Relaxed crystal structures

Cd3AsI3 (Cmc21), relaxed in r2SCAN+rVV10:
{"group": "Cmc2_1", "cell": {"a": 9.007, "b": 15.53, "c": 7.367}, "sites": [["Cd", "4a", 0, 0.0554, 0.023], ["Cd", "8b", 0.265, 0.3377, 0.9809], ["As", "4a", 0, 0.0902, 0.3621], ["I", "4a", 0, 0.5852, 0.3566], ["I", "8b", 0.2402, 0.342, 0.3744]]}

Cd3SbI3 (Cmc21), relaxed in r2SCAN+rVV10:
{"group": "Cmc2_1", "cell": {"a": 9.272, "b": 15.92, "c": 7.564}, "sites": [["Cd", "4a", 0, 0.0673, 0.014], ["Cd", "8b", 0.2592, 0.3367, 1.0059], ["Sb", "4a", 0, 0.0902, 0.3722], ["I", "4a", 0, 0.5899, 0.3838], ["I", "8b", 0.2386, 0.3387, 0.3901]]}

Cd5I8 (P2/m), relaxed in r2SCAN+rVV10:
{"group": "P2/m", "cell": {"a": 17.056, "b": 4.228, "c": 6.824, "beta": 95.93}, "sites": [["Cd", "2m", 0.0667, 0, 0.917], ["Cd", "2n", 0.2817, 0.5, 0.9485], ["Cd", "1d", 0.5, 0, 0], ["I", "2m", 0.2151, 0, 0.1907], ["I", "2n", 0.1284, 0.5, 0.6702], ["I", "2n", 0.4295, 0.5, 0.2347], ["I", "2m", 0.3521, 0, 0.7148]]}

Cd5I8 (P2/m), relaxed in r2SCAN+rVV10:
{"group": "P2/m", "cell": {"a": 14.54, "b": 4.186, "c": 10.036, "beta": 127.04}, "sites": [["Cd", "2m", 0.0496, 0, 0.1624], ["Cd", "2n", 0.3141, 0.5, 0.1151], ["Cd", "1d", 0.5, 0, 0], ["I", "2n", 0.0807, 0.5, 0.381], ["I", "2m", 0.3188, 0, 0.3196], ["I", "2n", 0.5564, 0.5, 0.2493], ["I", "2m", 0.2452, 0, 0.861]]}

Cd3I5 (C2/m), relaxed in r2SCAN+rVV10:
{"group": "C2/m", "cell": {"a": 41.445, "b": 4.231, "c": 6.84, "beta": 94.84}, "sites": [["Cd", "4i", 0.0275, 0, 0.9152], ["Cd", "4i", 0.6157, 0, 0.9378], ["Cd", "4i", 0.2053, 0, 0.9795], ["I", "4i", 0.0883, 0, 0.1822], ["I", "4i", 0.553, 0, 0.6665], ["I", "4i", 0.6762, 0, 0.2165], ["I", "4i", 0.1448, 0, 0.7012], ["I", "4i", 0.2655, 0, 0.2582]]}

Cd3I5 (C2/m), relaxed in r2SCANh:
{"group": "C2/m", "cell": {"a": 41.871, "b": 4.287, "c": 7.176, "beta": 93.43}, "sites": [["Cd", "4i", 0.0292, 0, 0.9368], ["Cd", "4i", 0.6169, 0, 0.9616], ["Cd", "4i", 0.2056, 0, 0.9872], ["I", "4i", 0.0883, 0, 0.1932], ["I", "4i", 0.5563, 0, 0.7065], ["I", "4i", 0.6766, 0, 0.2166], ["I", "4i", 0.1458, 0, 0.732], ["I", "4i", 0.2653, 0, 0.2425]]}

Cd3I5 (C2/m), relaxed in r2SCAN+rVV10:
{"group": "C2/m", "cell": {"a": 13.861, "b": 4.239, "c": 20.173, "beta": 95.13}, "sites": [["Cd", "4i", 0.0693, 0, 0.0497], ["Cd", "4i", 0.644, 0, 0.2287], ["Cd", "4i", 0.2147, 0, 0.4096], ["I", "4i", 0.0003, 0, 0.1866], ["I", "4i", 0.7131, 0, 0.0888], ["I", "4i", 0.5721, 0, 0.3653], ["I", "4i", 0.2866, 0, 0.2727], ["I", "4i", 0.1423, 0, 0.5459]]}

Cd7I12 (P2/m), relaxed in r2SCAN+rVV10:
{"group": "P2/m", "cell": {"a": 24.475, "b": 4.251, "c": 7.337, "beta": 108.28}, "sites": [["Cd", "2m", 0.0569, 0, 0.0582], ["Cd", "2n", 0.2017, 0.5, 0.024], ["Cd", "2m", 0.351, 0, 0.0127], ["Cd", "1e", 0.5, 0.5, 0], ["I", "2m", 0.1256, 0, 0.7851], ["I", "2n", 0.2762, 0.5, 0.7704], ["I", "2m", 0.4254, 0, 0.7575], ["I", "2n", 0.1301, 0.5, 0.2909], ["I", "2m", 0.2764, 0, 0.2663], ["I", "2n", 0.4257, 0.5, 0.2551]]}

Cd3I5 (P-3m1), relaxed in r2SCAN+rVV10:
{"group": "P-3m1", "cell": {"a": 4.248, "c": 37.004}, "sites": [["Cd", "2c", 0, 0, 0.0359], ["Cd", "2d", "2/3", "1/3", 0.2206], ["Cd", "2c", 0, 0, 0.4069], ["I", "2d", "1/3", "2/3", 0.0808], ["I", "2c", 0, 0, 0.1742], ["I", "2d", "1/3", "2/3", 0.2671], ["I", "2d", "2/3", "1/3", 0.3604], ["I", "2d", "1/3", "2/3", 0.4533]]}

Cd3I5 (P3m1), relaxed in r2SCAN+rVV10:
{"group": "P3m1", "cell": {"a": 4.248, "c": 37.01}, "sites": [["Cd", "1a", 0, 0, 0.036], ["Cd", "1a", 0, 0, 0.9643], ["Cd", "1c", "2/3", "1/3", 0.2208], ["Cd", "1b", "1/3", "2/3", 0.7795], ["Cd", "1a", 0, 0, 0.407], ["Cd", "1a", 0, 0, 0.5933], ["I", "1b", "1/3", "2/3", 0.0808], ["I", "1b", "1/3", "2/3", 0.9195], ["I", "1a", 0, 0, 0.1743], ["I", "1a", 0, 0, 0.826], ["I", "1b", "1/3", "2/3", 0.2672], ["I", "1c", "2/3", "1/3", 0.7331], ["I", "1c", "2/3", "1/3", 0.3605], ["I", "1b", "1/3", "2/3", 0.6397], ["I", "1b", "1/3", "2/3", 0.4534], ["I", "1c", "2/3", "1/3", 0.5468]]}
